Relaxed structures from a DFT study of the gas-phase protolysis Ir(acac)(cod) + N2H4 → Ir(NH2NH)(cod) + Hacac; Hacac: acetylacetone (enol), acac: acetylacetonate, cod: 1,5-cyclooctadiene

They can include metastable forms and fragments. Learned potentials proposed many of the starting structures.

The reactants' complex (13 C, 23 H, 1 Ir, 2 N and 2 O atoms, singlet), relaxed in ωB97X-D3(BJ):
41
pbc="F F F"
Ir 0.278 -0.266 0.099
C -3.529 2.149 0.09
H -3.067 3.141 0.209
H -4.356 2.222 -0.629
H -3.923 1.855 1.076
C -2.458 1.166 -0.337
O -1.547 0.954 0.509
C -2.556 0.583 -1.625
H -3.419 0.873 -2.225
C -1.625 -0.264 -2.246
C -1.881 -0.706 -3.67
H -1.094 -0.287 -4.316
H -1.8 -1.802 -3.731
H -2.863 -0.386 -4.044
O -0.541 -0.721 -1.752
C 1.202 -0.636 1.948
H 0.468 -1.044 2.653
C 1.142 0.763 1.715
H 0.337 1.308 2.223
C 2.373 1.595 1.358
H 2.292 2.583 1.839
H 3.27 1.125 1.791
C 2.513 1.753 -0.163
H 3.573 1.861 -0.459
H 2.008 2.681 -0.478
C 1.839 0.602 -0.892
H 1.583 0.837 -1.935
C 2.119 -0.807 -0.621
H 2.053 -1.476 -1.489
C 3.145 -1.236 0.432
H 3.938 -0.476 0.523
H 3.654 -2.156 0.107
C 2.459 -1.477 1.787
H 2.153 -2.535 1.85
H 3.15 -1.308 2.634
N -1.254 -1.841 0.824
H -1.847 -2.004 0.013
H -0.737 -2.69 1.018
N -2.001 -1.494 1.99
H -2.14 -0.49 1.945
H -2.909 -1.948 1.981
